Relaxed structures from a DFT study of the aqueous cleavage of the Si-O bond of Si((CH2)3NH2)(OH)2-OSiH3 (a cluster model of a low-k film or a silane's monolayer) by HF with H3O⁺; 3 further explicit waters, its parts already together

They can include metastable forms and fragments. Learned potentials proposed many of the starting structures.

The reactants' complex (3 C, 1 F, 23 H, 1 N, 7 O and 2 Si atoms, charge +1, singlet), relaxed in B3LYP-D4 in a continuum of water:
37
pbc="F F F"
N -0.411 0.11 2.635
C -0.992 1.37 2.065
C -0.372 1.706 0.714
C -0.586 0.637 -0.372
Si 0.581 0.74 -1.803
O 0.417 -0.495 -2.859
O 2.09 0.732 -1.1
O 0.41 2.096 -2.696
Si 0.456 3.736 -2.807
F 0.344 -2.778 -1.639
O -1.47 -2.331 1.597
O -2.24 -2.504 -0.979
O 0.955 -2.736 0.682
O 2.185 -0.534 1.344
H -0.536 0.073 3.653
H 0.603 0.03 2.432
H -2.078 1.22 1.995
H -0.794 2.173 2.787
H 0.703 1.889 0.874
H -0.8 2.667 0.388
H -0.435 -0.375 0.036
H -1.626 0.658 -0.739
H -0.861 -0.746 2.244
H 2.878 0.685 -1.662
H -0.76 4.316 -2.187
H 0.505 4.101 -4.242
H 1.659 4.26 -2.115
H 1.479 -1.899 0.92
H -1.898 -2.982 2.174
H -1.901 -2.411 0.703
H 3.085 -0.641 1.689
H -1.324 -2.657 -1.317
H -2.742 -3.294 -1.231
H 0.733 -2.741 -0.374
H 0.058 -2.646 1.137
H 0.41 -1.405 -2.45
H 2.271 -0.021 0.504

The products' complex (3 C, 1 F, 23 H, 1 N, 7 O and 2 Si atoms, charge +1, singlet), relaxed in B3LYP-D4 in a continuum of water:
37
pbc="F F F"
N 0.641 -1.903 0.739
C 0.478 -2.414 2.138
C -0.138 -1.394 3.091
C -1.63 -1.056 2.883
Si -2.094 -0.045 1.407
O -2.017 -0.999 0.083
O -1.225 1.331 1.229
O 1.566 1.544 -1.848
Si 2.766 2.38 -2.638
F -3.611 0.49 1.578
O 0.64 -0.79 -2.637
O -1.093 2.459 -1.423
O -1.946 0.075 -2.344
O 1.372 0.857 0.782
H 1.11 -0.971 0.726
H -0.274 -1.783 0.265
H -0.13 -3.328 2.078
H 1.483 -2.688 2.486
H 0.472 -0.475 3.083
H -0.018 -1.824 4.097
H -2.227 -1.985 2.864
H -1.981 -0.489 3.763
H -2.062 -0.615 -0.839
H -0.237 1.232 1.143
H 4.022 1.59 -2.674
H 2.973 3.628 -1.869
H 2.353 2.698 -4.027
H -1.74 1.025 -2.124
H 1.548 1.183 -0.134
H -0.326 -0.59 -2.669
H 1.268 0.651 -2.206
H -1.242 2.233 -0.482
H -2.71 0.078 -2.94
H 1.201 -2.551 0.174
H 0.881 -1.048 -3.54
H -0.141 2.267 -1.563
H 2.068 1.226 1.346

An intermediate (3 C, 1 F, 23 H, 1 N, 7 O and 2 Si atoms, charge +1, singlet), relaxed in B3LYP-D4 in a continuum of water:
37
pbc="F F F"
N -0.677 1.393 -1.921
C -1.222 0.001 -1.892
C -2.475 -0.121 -1.034
C -2.274 0.078 0.48
Si -1.248 -1.223 1.388
O -1.655 -1.659 2.97
O 0.028 -2.025 0.593
O -0.058 -0.064 2.051
Si 0.873 -0.195 3.396
F -2.323 -2.516 0.803
O 2.661 0.971 -0.643
O 0.631 1.968 0.539
O 2.565 -1.365 0.28
O 1.916 1.043 -3.175
H -1.37 2.062 -2.276
H 0.161 1.433 -2.531
H -1.437 -0.27 -2.935
H -0.411 -0.643 -1.53
H -2.887 -1.124 -1.225
H -3.225 0.594 -1.417
H -3.271 0.04 0.955
H -1.895 1.09 0.684
H -2.287 -2.39 3.005
H -0.263 -2.804 0.098
H 1.407 -1.567 3.587
H 0.142 0.201 4.628
H 2.023 0.734 3.236
H 0.331 1.233 1.157
H 2.427 0.972 -1.623
H 2.645 -0.021 -0.301
H -0.363 1.714 -0.981
H 1.894 1.447 -0.152
H 0.692 2.78 1.063
H 1.604 -1.631 0.393
H 2.963 -2.037 -0.294
H 2.383 1.699 -3.718
H 1.999 0.204 -3.658

An intermediate (3 C, 1 F, 23 H, 1 N, 7 O and 2 Si atoms, charge +1, singlet), relaxed in B3LYP-D4 in a continuum of water:
37
pbc="F F F"
N -0.993 2.167 1.754
C -1.101 2.787 0.397
C -0.168 2.128 -0.614
C -0.455 0.641 -0.848
Si 0.702 -0.27 -1.993
O 0.156 -0.947 -3.41
O 2.087 -0.903 -1.296
O -0.196 -2.021 -1.259
Si -0.686 -3.33 -2.19
F 1.479 1.03 -2.735
O 2.101 -0.991 1.509
O -2.219 -0.368 2.102
O -0.268 -2.183 1.354
O 1.77 1.665 2.383
H -1.457 2.752 2.458
H -1.442 1.221 1.81
H -0.855 3.851 0.511
H -2.153 2.705 0.088
H 0.873 2.271 -0.28
H -0.268 2.694 -1.553
H -0.425 0.102 0.109
H -1.484 0.506 -1.226
H 0.428 -0.491 -4.22
H 2.892 -0.415 -1.529
H 0.425 -3.82 -3.031
H -1.863 -2.98 -3.012
H -1.065 -4.381 -1.213
H 2.003 -0.061 1.812
H 2.172 -0.936 0.53
H 2.043 1.777 3.308
H -0.254 -3.072 1.74
H -1.561 -1.058 1.847
H -2.954 -0.487 1.482
H 0.626 -1.774 1.546
H -0.241 -2.13 -0.256
H 0.003 2.058 2.043
H 2.346 2.263 1.88

An intermediate (3 C, 1 F, 23 H, 1 N, 7 O and 2 Si atoms, charge +1, singlet), relaxed in B3LYP-D4 in a continuum of water:
37
pbc="F F F"
N -1.059 3.843 0.566
C -1.639 3.116 -0.608
C -2.351 1.83 -0.2
C -1.571 0.885 0.737
Si 0.161 0.391 0.209
O 1.063 -0.59 1.23
O -0.51 -1.174 -0.624
O 0.807 0.761 -1.275
Si 2.035 1.705 -1.828
F 0.871 1.842 0.918
O 1.255 -2.588 -2
O 2.283 -2.911 0.505
O -1.685 -2.984 0.86
O 0.365 -4.73 1.231
H -0.679 4.757 0.288
H -1.76 4.014 1.299
H -2.334 3.806 -1.103
H -0.802 2.928 -1.291
H -2.603 1.31 -1.137
H -3.311 2.095 0.276
H -1.488 1.343 1.737
H -2.177 -0.023 0.877
H 1.596 -0.097 1.873
H -0.977 -1.852 -0.038
H 1.673 3.143 -1.763
H 3.277 1.478 -1.05
H 2.271 1.333 -3.244
H 1.907 -2.05 0.82
H 0.137 -1.675 -1.207
H 1.813 -2.775 -1.207
H 1.811 -2.051 -2.586
H -0.281 3.294 0.977
H 3.208 -2.928 0.792
H -0.974 -3.646 1.067
H -1.961 -2.626 1.718
H 1.136 -4.143 1.036
H 0.497 -5.031 2.143
